Relaxed surfaces of La3Ga5ZrO14 (P321)

Miller indices refer to the conventional cell with roughly a = 8.3 Å, c = 5.2 Å. A slab's termination, or an adsorbate's site, needn't be the most stable one. Unless it was free, the lattice is the bulk crystal's, which may come from another functional.

A (20-21) slab (30 Ga, 18 La, 84 O and 6 Zr atoms), relaxed in r2SCAN with the first 52 atoms held:
138
Lattice="8.3022 0 0 0 25.1808 0 0 0 24.583" pbc="T T F"
O 4.151 6.344 10.771
Ga 6.252 10.606 10.816
O 0 18.935 10.771
Ga 2.101 23.196 10.816
O 0 2.276 10.861
O 4.151 14.867 10.861
O 5.099 9.169 11.101
O 0.948 21.759 11.101
O 0.688 5.313 11.156
O 4.839 17.903 11.156
O 8.038 8.581 11.417
O 3.887 21.171 11.417
Ga 0 3.757 11.891
La 6.531 6.732 11.859
Ga 4.151 16.348 11.891
La 2.38 19.323 11.859
O 2.854 1.777 12.149
O 2.515 8.488 12.08
O 1.561 11.348 12.058
O 7.005 14.367 12.149
O 6.666 21.078 12.08
O 5.712 23.938 12.058
Zr 4.151 0.136 12.291
La 7.694 0.136 12.291
Ga 5.176 3.272 12.309
Ga 1.025 9.592 12.274
Zr 0 12.727 12.291
La 3.543 12.727 12.291
Ga 1.025 15.862 12.309
Ga 5.176 22.182 12.274
O 7.005 11.087 12.434
O 2.854 23.677 12.434
O 5.712 1.516 12.525
O 6.666 4.375 12.503
O 1.561 14.106 12.525
O 2.515 16.966 12.503
La 2.38 6.131 12.724
Ga 4.151 9.106 12.692
La 6.531 18.721 12.724
Ga 0 21.696 12.692
O 3.887 4.282 13.166
O 8.038 16.873 13.166
O 4.839 7.551 13.427
O 0.688 20.141 13.427
O 0.948 3.694 13.482
O 5.099 16.285 13.482
O 4.151 10.587 13.722
O 0 23.177 13.722
Ga 2.101 2.258 13.767
O 0 6.519 13.812
Ga 6.252 14.848 13.767
O 4.151 19.109 13.812
O 0.678 1.218 8.05
O 4.349 1.982 8.092
O 5.042 5.046 8.072
O 1.187 17.028 8.128
O 4.914 13.596 8.18
O 4.123 10.325 8.34
O 7.973 4.667 8.365
Ga 6.601 5.774 8.364
O 4.219 16.761 8.433
La 6.278 2.424 8.674
La 2.63 15.367 8.698
Ga 4.24 12.053 8.83
O 1.381 7.195 8.904
O 5.632 19.653 9.047
Ga 8.273 25.12 8.974
O 6.492 25.144 9.133
O 2.47 4.278 9.21
O 7.123 10.226 9.241
Ga 1.081 5.421 9.307
Ga 5.299 17.834 9.319
La 2.555 1.883 9.439
O 6.704 7.236 9.361
La 3.587 8.526 9.366
Zr 8.243 8.656 9.434
O 2.568 12.744 9.404
Zr 4.053 20.986 9.43
O 5.892 22.346 9.421
O 3.256 22.915 9.358
O 6.787 16.779 9.461
O 2.531 19.856 9.533
O 1.563 9.895 9.613
Ga 0.221 17.337 9.592
La 7.694 20.748 9.597
Ga 5.096 23.974 9.624
Ga 4.117 4.877 9.681
La 6.294 14.444 9.712
Ga 1.219 11.663 9.791
O 8.099 12.692 10.2
O 3.995 0.1 10.256
O 0.79 24.464 10.424
O 4.939 3.411 10.476
O 0.916 15.874 10.511
O 5.058 12.035 10.584
O 0.907 0.828 13.999
O 0.788 9.452 14.107
O 5.067 22.17 14.072
O 4.941 13.58 14.159
O 8.146 12.763 14.327
O 3.948 0.171 14.383
Ga 5.37 1.2 14.792
Ga 8.268 7.986 14.902
La 2.143 23.6 14.871
O 5.714 2.968 14.97
Ga 0.944 14.07 14.959
La 3.543 17.296 14.986
O 6.682 18.188 15.05
Ga 4.372 20.707 14.991
Zr 4.092 4.208 15.149
La 6.706 10.98 15.144
O 2.636 21.265 15.122
O 6.719 0.119 15.179
La 7.738 4.337 15.217
O 2.553 5.627 15.222
O 7.407 15.129 15.225
O 1.74 15.698 15.162
Zr 8.204 17.058 15.153
O 2.972 2.637 15.342
Ga 5.232 7.442 15.276
Ga 1.148 20.21 15.264
O 6.621 8.585 15.373
O 2.341 12.9 15.45
O 1.481 18.391 15.536
Ga 4.122 12.924 15.609
O 5.532 5.668 15.679
Ga 0.089 0.81 15.753
La 2.127 10.439 15.909
La 6.781 22.677 15.885
O 0.068 21.283 16.15
O 8.275 2.539 16.243
Ga 2.449 7.089 16.218
O 3.822 8.196 16.218
O 0.763 24.448 16.403
O 0.891 7.817 16.511
O 0.198 10.882 16.491
O 4.829 11.645 16.533
O 5.338 21.016 16.455

A (20-21) slab (30 Ga, 18 La, 84 O and 6 Zr atoms), relaxed in r2SCAN with the first 85 atoms held:
138
Lattice="8.3022 0 0 0 25.1808 0 0 0 24.583" pbc="T T F"
O 0.678 1.218 6.8
O 4.349 1.982 6.842
O 5.042 5.046 6.822
O 4.914 13.596 6.93
O 1.187 17.028 6.878
O 7.973 4.667 7.115
Ga 6.601 5.774 7.114
O 4.123 10.325 7.09
O 4.219 16.761 7.183
La 6.278 2.424 7.424
La 2.63 15.367 7.448
Ga 4.24 12.053 7.58
O 1.381 7.195 7.654
Ga 8.273 25.12 7.724
O 5.632 19.653 7.797
O 6.492 25.144 7.883
O 2.47 4.278 7.96
O 7.123 10.226 7.991
Ga 1.081 5.421 8.057
O 6.704 7.236 8.111
La 3.587 8.526 8.116
Ga 5.299 17.834 8.069
O 3.256 22.915 8.108
La 2.555 1.883 8.189
Zr 8.243 8.656 8.184
O 2.568 12.744 8.154
O 6.787 16.779 8.211
Zr 4.053 20.986 8.18
O 5.892 22.346 8.171
Ga 0.221 17.337 8.342
O 2.531 19.856 8.283
La 7.694 20.748 8.347
Ga 4.117 4.877 8.431
O 1.563 9.895 8.363
Ga 5.096 23.974 8.374
Ga 1.219 11.663 8.541
La 6.294 14.444 8.462
O 8.099 12.692 8.95
O 3.995 0.1 9.006
O 4.939 3.411 9.226
O 0.79 24.464 9.174
O 5.058 12.035 9.334
O 0.916 15.874 9.261
O 4.151 6.344 9.521
O 0 18.935 9.521
O 0 2.276 9.611
Ga 6.252 10.606 9.566
O 4.151 14.867 9.611
Ga 2.101 23.196 9.566
O 0.688 5.313 9.906
O 5.099 9.169 9.851
O 4.839 17.903 9.906
O 0.948 21.759 9.851
O 8.038 8.581 10.167
O 3.887 21.171 10.167
Ga 0 3.757 10.641
La 6.531 6.732 10.609
Ga 4.151 16.348 10.641
La 2.38 19.323 10.609
O 2.515 8.488 10.83
O 1.561 11.348 10.808
O 6.666 21.078 10.83
O 5.712 23.938 10.808
O 2.854 1.777 10.899
O 7.005 14.367 10.899
Zr 4.151 0.136 11.041
La 7.694 0.136 11.041
Ga 1.025 9.592 11.024
Zr 0 12.727 11.041
La 3.543 12.727 11.041
Ga 5.176 22.182 11.024
Ga 5.176 3.272 11.059
Ga 1.025 15.862 11.059
O 7.005 11.087 11.184
O 2.854 23.677 11.184
O 5.712 1.516 11.275
O 6.666 4.375 11.253
O 1.561 14.106 11.275
O 2.515 16.966 11.253
Ga 4.151 9.106 11.442
Ga 0 21.696 11.442
La 2.38 6.131 11.474
La 6.531 18.721 11.474
O 3.887 4.282 11.916
O 8.038 16.873 11.916
O 0.551 20.038 12.117
O 0.989 3.746 12.208
O 4.691 7.463 12.205
O 5.125 16.325 12.236
O 0.003 23.243 12.345
O 8.182 6.576 12.437
O 3.91 10.633 12.406
Ga 2.026 2.206 12.497
Ga 6.333 14.922 12.512
O 4.142 19.27 12.665
O 0.846 0.813 12.779
O 5.081 22.213 12.826
O 0.769 9.4 12.882
O 5.035 13.622 12.876
O 3.934 0.152 13.127
O 8.265 12.739 13.095
Ga 5.305 1.242 13.562
Ga 8.147 7.959 13.627
La 2.094 23.678 13.602
O 5.72 2.998 13.725
Ga 1.051 14.099 13.659
O 2.512 21.339 13.742
La 3.602 17.38 13.752
O 6.662 18.126 13.842
Ga 4.283 20.846 13.788
Zr 4.06 4.194 13.89
O 2.531 5.609 13.937
O 1.803 15.743 13.908
Zr 8.244 17.073 13.907
Ga 1.073 20.22 13.941
O 6.643 0.167 14.024
O 2.989 2.576 14.037
La 7.734 4.41 13.961
Ga 5.11 7.428 14.04
La 6.894 10.985 13.995
O 7.497 15.123 13.966
O 6.494 8.609 14.068
O 2.466 12.951 14.148
Ga 4.249 12.975 14.332
O 1.496 18.431 14.278
Ga 0.022 0.849 14.548
O 5.475 5.68 14.464
La 2.325 10.486 14.498
La 6.708 22.764 14.649
O 8.211 21.25 14.768
O 3.619 8.186 14.926
O 8.294 2.597 14.967
Ga 2.263 7.043 14.955
O 0.563 7.33 15.227
O 4.895 11.64 15.233
O 0.681 24.46 15.159
O 0.378 10.787 15.258
O 5.128 21.257 15.305

A (20-21) slab with H added as an adsorbate (30 Ga, 1 H, 18 La, 84 O and 6 Zr atoms, net moment 1 μB), relaxed in r2SCAN with the first 85 atoms held:
139
Lattice="8.3022 0 0 0 25.1808 0 0 0 24.583" pbc="T T F"
O 0.678 1.218 6.8
O 4.349 1.982 6.842
O 5.042 5.046 6.822
O 4.914 13.596 6.93
O 1.187 17.028 6.878
O 7.973 4.667 7.115
Ga 6.601 5.774 7.114
O 4.123 10.325 7.09
O 4.219 16.761 7.183
La 6.278 2.424 7.424
La 2.63 15.367 7.448
Ga 4.24 12.053 7.58
O 1.381 7.195 7.654
Ga 8.273 25.12 7.724
O 5.632 19.653 7.797
O 6.492 25.144 7.883
O 2.47 4.278 7.96
O 7.123 10.226 7.991
Ga 1.081 5.421 8.057
O 6.704 7.236 8.111
La 3.587 8.526 8.116
Ga 5.299 17.834 8.069
O 3.256 22.915 8.108
La 2.555 1.883 8.189
Zr 8.243 8.656 8.184
O 2.568 12.744 8.154
O 6.787 16.779 8.211
Zr 4.053 20.986 8.18
O 5.892 22.346 8.171
Ga 0.221 17.337 8.342
O 2.531 19.856 8.283
La 7.694 20.748 8.347
Ga 4.117 4.877 8.431
O 1.563 9.895 8.363
Ga 5.096 23.974 8.374
Ga 1.219 11.663 8.541
La 6.294 14.444 8.462
O 8.099 12.692 8.95
O 3.995 0.1 9.006
O 4.939 3.411 9.226
O 0.79 24.464 9.174
O 5.058 12.035 9.334
O 0.916 15.874 9.261
O 4.151 6.344 9.521
O 0 18.935 9.521
O 0 2.276 9.611
Ga 6.252 10.606 9.566
O 4.151 14.867 9.611
Ga 2.101 23.196 9.566
O 0.688 5.313 9.906
O 5.099 9.169 9.851
O 4.839 17.903 9.906
O 0.948 21.759 9.851
O 8.038 8.581 10.167
O 3.887 21.171 10.167
Ga 0 3.757 10.641
La 6.531 6.732 10.609
Ga 4.151 16.348 10.641
La 2.38 19.323 10.609
O 2.515 8.488 10.83
O 1.561 11.348 10.808
O 6.666 21.078 10.83
O 5.712 23.938 10.808
O 2.854 1.777 10.899
O 7.005 14.367 10.899
Zr 4.151 0.136 11.041
La 7.694 0.136 11.041
Ga 1.025 9.592 11.024
Zr 0 12.727 11.041
La 3.543 12.727 11.041
Ga 5.176 22.182 11.024
Ga 5.176 3.272 11.059
Ga 1.025 15.862 11.059
O 7.005 11.087 11.184
O 2.854 23.677 11.184
O 5.712 1.516 11.275
O 6.666 4.375 11.253
O 1.561 14.106 11.275
O 2.515 16.966 11.253
Ga 4.151 9.106 11.442
Ga 0 21.696 11.442
La 2.38 6.131 11.474
La 6.531 18.721 11.474
O 3.887 4.282 11.916
O 8.038 16.873 11.916
O 1.008 3.722 12.207
O 4.733 7.481 12.176
O 5.108 16.398 12.236
O 0.633 20.128 12.168
O 8.211 6.56 12.357
O 3.911 10.636 12.395
O 4.007 19.226 12.391
O 8.272 23.249 12.368
Ga 2.073 2.242 12.505
Ga 6.295 14.959 12.507
O 0.936 0.78 12.768
O 4.991 13.661 12.783
O 0.77 9.397 12.891
O 5.084 22.037 12.936
O 8.222 12.909 13.125
O 4.058 25.127 13.125
Ga 1.32 13.99 13.505
Ga 5.131 1.398 13.611
Ga 8.231 7.878 13.636
Ga 4.11 20.626 13.616
La 2.164 23.732 13.553
O 5.854 3.084 13.782
La 3.538 17.414 13.771
O 6.793 18.395 13.774
O 3.346 2.381 13.889
Zr 4.155 4.299 13.889
O 2.565 5.538 13.872
O 1.687 15.714 13.875
Zr 8.166 17.028 13.917
O 6.607 0.342 13.964
La 7.856 4.549 14.01
Ga 5.095 7.479 14.027
O 2.617 12.818 14.002
Ga 0.972 20.227 14.029
O 2.481 21.364 14.004
O 6.561 8.573 14.071
La 7.123 10.904 14.063
O 7.086 15.369 14.114
Ga 4.408 12.82 14.221
O 1.448 18.452 14.336
O 5.551 5.718 14.375
La 6.899 23.097 14.399
Ga 0.014 0.953 14.472
La 2.517 10.29 14.503
O 8.002 21.29 14.72
O 3.527 8.084 14.816
H 5.549 19.267 14.835
O 0.245 2.65 14.939
O 4.62 19.519 15.025
O 0.539 24.436 15.033
O 0.557 6.991 15.102
O 5.031 11.534 15.188
O 0.581 10.745 15.302
Ga 2.347 6.692 15.377

A (20-21) slab with H added as an adsorbate (30 Ga, 1 H, 18 La, 84 O and 6 Zr atoms, net moment 1 μB), relaxed in r2SCAN with the first 85 atoms held:
139
Lattice="8.3022 0 0 0 25.1808 0 0 0 24.583" pbc="T T F"
O 0.678 1.218 6.8
O 4.349 1.982 6.842
O 5.042 5.046 6.822
O 4.914 13.596 6.93
O 1.187 17.028 6.878
O 7.973 4.667 7.115
Ga 6.601 5.774 7.114
O 4.123 10.325 7.09
O 4.219 16.761 7.183
La 6.278 2.424 7.424
La 2.63 15.367 7.448
Ga 4.24 12.053 7.58
O 1.381 7.195 7.654
Ga 8.273 25.12 7.724
O 5.632 19.653 7.797
O 6.492 25.144 7.883
O 2.47 4.278 7.96
O 7.123 10.226 7.991
Ga 1.081 5.421 8.057
O 6.704 7.236 8.111
La 3.587 8.526 8.116
Ga 5.299 17.834 8.069
O 3.256 22.915 8.108
La 2.555 1.883 8.189
Zr 8.243 8.656 8.184
O 2.568 12.744 8.154
O 6.787 16.779 8.211
Zr 4.053 20.986 8.18
O 5.892 22.346 8.171
Ga 0.221 17.337 8.342
O 2.531 19.856 8.283
La 7.694 20.748 8.347
Ga 4.117 4.877 8.431
O 1.563 9.895 8.363
Ga 5.096 23.974 8.374
Ga 1.219 11.663 8.541
La 6.294 14.444 8.462
O 8.099 12.692 8.95
O 3.995 0.1 9.006
O 4.939 3.411 9.226
O 0.79 24.464 9.174
O 5.058 12.035 9.334
O 0.916 15.874 9.261
O 4.151 6.344 9.521
O 0 18.935 9.521
O 0 2.276 9.611
Ga 6.252 10.606 9.566
O 4.151 14.867 9.611
Ga 2.101 23.196 9.566
O 0.688 5.313 9.906
O 5.099 9.169 9.851
O 4.839 17.903 9.906
O 0.948 21.759 9.851
O 8.038 8.581 10.167
O 3.887 21.171 10.167
Ga 0 3.757 10.641
La 6.531 6.732 10.609
Ga 4.151 16.348 10.641
La 2.38 19.323 10.609
O 2.515 8.488 10.83
O 1.561 11.348 10.808
O 6.666 21.078 10.83
O 5.712 23.938 10.808
O 2.854 1.777 10.899
O 7.005 14.367 10.899
Zr 4.151 0.136 11.041
La 7.694 0.136 11.041
Ga 1.025 9.592 11.024
Zr 0 12.727 11.041
La 3.543 12.727 11.041
Ga 5.176 22.182 11.024
Ga 5.176 3.272 11.059
Ga 1.025 15.862 11.059
O 7.005 11.087 11.184
O 2.854 23.677 11.184
O 5.712 1.516 11.275
O 6.666 4.375 11.253
O 1.561 14.106 11.275
O 2.515 16.966 11.253
Ga 4.151 9.106 11.442
Ga 0 21.696 11.442
La 2.38 6.131 11.474
La 6.531 18.721 11.474
O 3.887 4.282 11.916
O 8.038 16.873 11.916
O 1.022 3.741 12.211
O 4.676 7.438 12.2
O 5.068 16.287 12.248
O 0.69 20.142 12.158
O 8.157 6.578 12.443
O 3.938 10.595 12.397
O 8.253 23.25 12.365
Ga 2.049 2.211 12.506
Ga 6.275 14.823 12.55
O 4.046 19.215 12.62
O 0.86 0.812 12.787
O 5.136 13.412 12.839
O 0.858 9.343 12.873
O 5.051 22.169 12.861
O 3.967 0 13.12
O 8.096 13.011 13.084
Ga 1.247 14.012 13.453
Ga 8.129 8.015 13.611
La 2.113 23.676 13.571
Ga 5.086 1.358 13.674
O 2.611 12.89 13.737
La 3.478 17.22 13.73
O 6.786 18.455 13.749
Ga 4.239 20.724 13.681
O 5.811 3.068 13.774
O 1.621 15.732 13.82
O 3.287 2.415 13.93
Zr 4.151 4.271 13.875
Zr 8.117 17.049 13.918
La 7.798 4.497 13.978
O 2.532 5.543 13.995
Ga 5.107 7.496 14.025
O 6.48 8.679 14.049
La 6.774 11.148 13.997
Ga 1.08 20.199 14.018
O 6.516 0.31 14.12
O 7.051 15.407 14.125
O 2.561 21.349 14.055
O 5.501 5.728 14.429
O 1.472 18.42 14.358
Ga 8.257 0.913 14.517
La 2.459 10.607 14.457
Ga 4.301 13.341 14.525
La 6.832 22.957 14.468
O 8.145 21.304 14.701
O 0.161 2.639 14.944
Ga 2.219 7.049 14.931
O 3.591 8.164 14.921
O 0.4 10.963 15.083
O 4.742 11.685 15.148
H 6.045 20.137 15.066
O 0.529 24.425 15.05
O 0.495 7.201 15.173
O 5.295 20.739 15.197

A (20-21) slab (30 Ga, 18 La, 84 O and 6 Zr atoms), relaxed in r2SCAN with the first 85 atoms held:
138
Lattice="8.3022 0 0 0 25.1808 0 0 0 24.583" pbc="T T F"
O 0.678 1.218 6.8
O 4.349 1.982 6.842
O 5.042 5.046 6.822
O 4.914 13.596 6.93
O 1.187 17.028 6.878
O 7.973 4.667 7.115
Ga 6.601 5.774 7.114
O 4.123 10.325 7.09
O 4.219 16.761 7.183
La 6.278 2.424 7.424
La 2.63 15.367 7.448
Ga 4.24 12.053 7.58
O 1.381 7.195 7.654
Ga 8.273 25.12 7.724
O 5.632 19.653 7.797
O 6.492 25.144 7.883
O 2.47 4.278 7.96
O 7.123 10.226 7.991
Ga 1.081 5.421 8.057
O 6.704 7.236 8.111
La 3.587 8.526 8.116
Ga 5.299 17.834 8.069
O 3.256 22.915 8.108
La 2.555 1.883 8.189
Zr 8.243 8.656 8.184
O 2.568 12.744 8.154
O 6.787 16.779 8.211
Zr 4.053 20.986 8.18
O 5.892 22.346 8.171
Ga 0.221 17.337 8.342
O 2.531 19.856 8.283
La 7.694 20.748 8.347
Ga 4.117 4.877 8.431
O 1.563 9.895 8.363
Ga 5.096 23.974 8.374
Ga 1.219 11.663 8.541
La 6.294 14.444 8.462
O 8.099 12.692 8.95
O 3.995 0.1 9.006
O 4.939 3.411 9.226
O 0.79 24.464 9.174
O 5.058 12.035 9.334
O 0.916 15.874 9.261
O 4.151 6.344 9.521
O 0 18.935 9.521
O 0 2.276 9.611
Ga 6.252 10.606 9.566
O 4.151 14.867 9.611
Ga 2.101 23.196 9.566
O 0.688 5.313 9.906
O 5.099 9.169 9.851
O 4.839 17.903 9.906
O 0.948 21.759 9.851
O 8.038 8.581 10.167
O 3.887 21.171 10.167
Ga 0 3.757 10.641
La 6.531 6.732 10.609
Ga 4.151 16.348 10.641
La 2.38 19.323 10.609
O 2.515 8.488 10.83
O 1.561 11.348 10.808
O 6.666 21.078 10.83
O 5.712 23.938 10.808
O 2.854 1.777 10.899
O 7.005 14.367 10.899
Zr 4.151 0.136 11.041
La 7.694 0.136 11.041
Ga 1.025 9.592 11.024
Zr 0 12.727 11.041
La 3.543 12.727 11.041
Ga 5.176 22.182 11.024
Ga 5.176 3.272 11.059
Ga 1.025 15.862 11.059
O 7.005 11.087 11.184
O 2.854 23.677 11.184
O 5.712 1.516 11.275
O 6.666 4.375 11.253
O 1.561 14.106 11.275
O 2.515 16.966 11.253
Ga 4.151 9.106 11.442
Ga 0 21.696 11.442
La 2.38 6.131 11.474
La 6.531 18.721 11.474
O 3.887 4.282 11.916
O 8.038 16.873 11.916
O 1.028 3.763 12.209
O 4.658 7.44 12.204
O 5.132 16.353 12.237
O 0.559 20.107 12.164
O 4.116 19.295 12.303
O 8.173 6.577 12.433
O 3.922 10.609 12.428
O 8.256 23.273 12.351
Ga 2.056 2.234 12.495
Ga 6.309 14.962 12.497
O 0.865 0.845 12.782
O 0.792 9.359 12.877
O 5.064 13.579 12.866
O 5.121 22.074 12.95
O 0.02 12.698 13.109
O 4.018 25.175 13.12
Ga 5.112 1.377 13.64
Ga 8.111 7.982 13.623
Ga 4.137 20.632 13.624
La 2.133 23.721 13.554
Ga 1.007 14.147 13.712
O 5.823 3.09 13.774
O 6.669 18.143 13.802
O 2.462 21.446 13.765
O 3.298 2.409 13.92
Zr 4.149 4.266 13.877
Zr 8.275 17.08 13.899
La 7.803 4.512 13.983
O 2.529 5.536 14
Ga 5.064 7.487 14.034
O 6.459 8.639 14.043
La 6.828 11.051 13.967
O 7.474 15.103 13.957
O 1.752 15.77 14.026
La 3.786 17.634 13.979
Ga 1.021 20.269 13.997
O 6.561 0.363 14.083
O 2.451 12.986 14.192
Ga 4.233 13.049 14.347
O 1.412 18.508 14.306
O 5.48 5.734 14.449
La 6.881 23.058 14.415
Ga 8.292 0.959 14.517
La 2.271 10.563 14.477
O 8.095 21.362 14.735
O 3.541 8.176 14.915
O 0.19 2.681 14.96
Ga 2.199 7.02 14.953
O 4.234 19.507 15.02
O 0.537 24.471 15.059
O 0.468 7.152 15.174
O 0.309 10.683 15.245
O 4.888 11.702 15.241

A (20-21) slab (30 Ga, 18 La, 84 O and 6 Zr atoms), relaxed in HSE06+D4 with the first 85 atoms held:
138
Lattice="8.3022 0 0 0 25.1808 0 0 0 24.583" pbc="T T F"
O 0.678 1.218 6.8
O 4.349 1.982 6.842
O 5.042 5.046 6.822
O 4.914 13.596 6.93
O 1.187 17.028 6.878
O 7.973 4.667 7.115
Ga 6.601 5.774 7.114
O 4.123 10.325 7.09
O 4.219 16.761 7.183
La 6.278 2.424 7.424
La 2.63 15.367 7.448
Ga 4.24 12.053 7.58
O 1.381 7.195 7.654
Ga 8.273 25.12 7.724
O 5.632 19.653 7.797
O 6.492 25.144 7.883
O 2.47 4.278 7.96
O 7.123 10.226 7.991
Ga 1.081 5.421 8.057
O 6.704 7.236 8.111
La 3.587 8.526 8.116
Ga 5.299 17.834 8.069
O 3.256 22.915 8.108
La 2.555 1.883 8.189
Zr 8.243 8.656 8.184
O 2.568 12.744 8.154
O 6.787 16.779 8.211
Zr 4.053 20.986 8.18
O 5.892 22.346 8.171
Ga 0.221 17.337 8.342
O 2.531 19.856 8.283
La 7.694 20.748 8.347
Ga 4.117 4.877 8.431
O 1.563 9.895 8.363
Ga 5.096 23.974 8.374
Ga 1.219 11.663 8.541
La 6.294 14.444 8.462
O 8.099 12.692 8.95
O 3.995 0.1 9.006
O 4.939 3.411 9.226
O 0.79 24.464 9.174
O 5.058 12.035 9.334
O 0.916 15.874 9.261
O 4.151 6.344 9.521
O 0 18.935 9.521
O 0 2.276 9.611
Ga 6.252 10.606 9.566
O 4.151 14.867 9.611
Ga 2.101 23.196 9.566
O 0.688 5.313 9.906
O 5.099 9.169 9.851
O 4.839 17.903 9.906
O 0.948 21.759 9.851
O 8.038 8.581 10.167
O 3.887 21.171 10.167
Ga 0 3.757 10.641
La 6.531 6.732 10.609
Ga 4.151 16.348 10.641
La 2.38 19.323 10.609
O 2.515 8.488 10.83
O 1.561 11.348 10.808
O 6.666 21.078 10.83
O 5.712 23.938 10.808
O 2.854 1.777 10.899
O 7.005 14.367 10.899
Zr 4.151 0.136 11.041
La 7.694 0.136 11.041
Ga 1.025 9.592 11.024
Zr 0 12.727 11.041
La 3.543 12.727 11.041
Ga 5.176 22.182 11.024
Ga 5.176 3.272 11.059
Ga 1.025 15.862 11.059
O 7.005 11.087 11.184
O 2.854 23.677 11.184
O 5.712 1.516 11.275
O 6.666 4.375 11.253
O 1.561 14.106 11.275
O 2.515 16.966 11.253
Ga 4.151 9.106 11.442
Ga 0 21.696 11.442
La 2.38 6.131 11.474
La 6.531 18.721 11.474
O 3.887 4.282 11.916
O 8.038 16.873 11.916
O 0.582 20.113 12.138
O 1.023 3.763 12.202
O 4.671 7.443 12.183
O 5.131 16.37 12.233
O 4.099 19.297 12.28
O 8.263 23.28 12.329
O 8.166 6.569 12.411
O 3.909 10.615 12.408
Ga 2.054 2.239 12.479
Ga 6.304 14.976 12.478
O 0.871 0.843 12.742
O 5.027 13.615 12.813
O 0.804 9.344 12.871
O 5.116 22.067 12.947
O 4.004 0.009 13.1
O 0.011 12.707 13.091
La 2.137 23.715 13.517
Ga 5.129 1.377 13.585
Ga 8.111 7.969 13.596
Ga 4.126 20.622 13.608
O 5.805 3.092 13.733
Ga 1.027 14.141 13.661
O 6.714 18.188 13.762
O 2.458 21.451 13.76
O 3.289 2.424 13.902
Zr 4.138 4.26 13.859
La 7.768 4.494 13.929
O 2.559 5.563 13.95
O 7.463 15.115 13.933
Zr 8.258 17.075 13.882
La 3.718 17.624 13.916
O 6.575 0.354 13.995
Ga 5.07 7.48 14.008
O 6.464 8.634 14.007
La 6.865 11.035 13.951
O 1.745 15.768 13.984
Ga 1.018 20.265 13.971
O 2.466 12.969 14.142
Ga 4.247 13.035 14.293
O 1.398 18.499 14.269
O 5.475 5.723 14.416
La 2.283 10.561 14.429
La 6.892 23.06 14.361
Ga 8.295 0.952 14.466
O 8.078 21.36 14.676
O 0.161 2.675 14.907
Ga 2.207 7.027 14.916
O 3.546 8.179 14.875
O 4.208 19.467 14.978
O 0.54 24.469 15.008
O 0.481 7.139 15.137
O 0.34 10.684 15.214
O 4.948 11.719 15.187

A (20-21) slab with H added as an adsorbate (30 Ga, 1 H, 18 La, 84 O and 6 Zr atoms, net moment 1 μB), relaxed in HSE06+D4 with the first 85 atoms held:
139
Lattice="8.3022 0 0 0 25.1808 0 0 0 24.583" pbc="T T F"
O 0.678 1.218 6.8
O 4.349 1.982 6.842
O 5.042 5.046 6.822
O 4.914 13.596 6.93
O 1.187 17.028 6.878
O 7.973 4.667 7.115
Ga 6.601 5.774 7.114
O 4.123 10.325 7.09
O 4.219 16.761 7.183
La 6.278 2.424 7.424
La 2.63 15.367 7.448
Ga 4.24 12.053 7.58
O 1.381 7.195 7.654
Ga 8.273 25.12 7.724
O 5.632 19.653 7.797
O 6.492 25.144 7.883
O 2.47 4.278 7.96
O 7.123 10.226 7.991
Ga 1.081 5.421 8.057
O 6.704 7.236 8.111
La 3.587 8.526 8.116
Ga 5.299 17.834 8.069
O 3.256 22.915 8.108
La 2.555 1.883 8.189
Zr 8.243 8.656 8.184
O 2.568 12.744 8.154
O 6.787 16.779 8.211
Zr 4.053 20.986 8.18
O 5.892 22.346 8.171
Ga 0.221 17.337 8.342
O 2.531 19.856 8.283
La 7.694 20.748 8.347
Ga 4.117 4.877 8.431
O 1.563 9.895 8.363
Ga 5.096 23.974 8.374
Ga 1.219 11.663 8.541
La 6.294 14.444 8.462
O 8.099 12.692 8.95
O 3.995 0.1 9.006
O 4.939 3.411 9.226
O 0.79 24.464 9.174
O 5.058 12.035 9.334
O 0.916 15.874 9.261
O 4.151 6.344 9.521
O 0 18.935 9.521
O 0 2.276 9.611
Ga 6.252 10.606 9.566
O 4.151 14.867 9.611
Ga 2.101 23.196 9.566
O 0.688 5.313 9.906
O 5.099 9.169 9.851
O 4.839 17.903 9.906
O 0.948 21.759 9.851
O 8.038 8.581 10.167
O 3.887 21.171 10.167
Ga 0 3.757 10.641
La 6.531 6.732 10.609
Ga 4.151 16.348 10.641
La 2.38 19.323 10.609
O 2.515 8.488 10.83
O 1.561 11.348 10.808
O 6.666 21.078 10.83
O 5.712 23.938 10.808
O 2.854 1.777 10.899
O 7.005 14.367 10.899
Zr 4.151 0.136 11.041
La 7.694 0.136 11.041
Ga 1.025 9.592 11.024
Zr 0 12.727 11.041
La 3.543 12.727 11.041
Ga 5.176 22.182 11.024
Ga 5.176 3.272 11.059
Ga 1.025 15.862 11.059
O 7.005 11.087 11.184
O 2.854 23.677 11.184
O 5.712 1.516 11.275
O 6.666 4.375 11.253
O 1.561 14.106 11.275
O 2.515 16.966 11.253
Ga 4.151 9.106 11.442
Ga 0 21.696 11.442
La 2.38 6.131 11.474
La 6.531 18.721 11.474
O 3.887 4.282 11.916
O 8.038 16.873 11.916
O 0.644 20.129 12.143
O 1.005 3.723 12.201
O 4.747 7.486 12.156
O 5.102 16.406 12.232
O 8.202 6.553 12.334
O 8.276 23.258 12.344
O 3.904 10.645 12.374
O 3.996 19.228 12.366
Ga 2.069 2.245 12.491
Ga 6.287 14.969 12.488
O 0.93 0.783 12.736
O 4.974 13.677 12.745
O 0.776 9.383 12.884
O 5.09 22.032 12.931
O 8.234 12.898 13.106
O 4.039 25.14 13.104
Ga 1.333 13.983 13.472
La 2.158 23.737 13.518
Ga 5.128 1.403 13.577
Ga 8.224 7.866 13.609
Ga 4.103 20.624 13.59
O 5.837 3.09 13.748
La 3.504 17.414 13.725
O 6.811 18.399 13.75
O 2.596 5.564 13.829
O 1.673 15.71 13.845
O 6.599 0.341 13.922
O 3.341 2.393 13.872
Zr 4.149 4.298 13.87
Zr 8.159 17.024 13.899
La 7.818 4.537 13.96
Ga 5.097 7.477 14.003
O 6.563 8.571 14.04
La 7.153 10.888 14.04
O 2.632 12.812 13.965
Ga 0.973 20.227 13.998
O 2.479 21.371 13.964
O 7.082 15.376 14.089
Ga 4.422 12.8 14.167
O 5.542 5.713 14.344
O 1.436 18.45 14.301
Ga 0.004 0.954 14.433
La 6.91 23.104 14.353
La 2.521 10.29 14.456
O 8.005 21.304 14.666
O 3.526 8.098 14.777
H 5.535 19.231 14.784
O 0.217 2.651 14.892
O 4.608 19.485 14.975
O 0.535 24.44 14.986
O 0.558 6.966 15.06
O 5.08 11.534 15.129
Ga 2.349 6.704 15.33
O 0.606 10.74 15.271
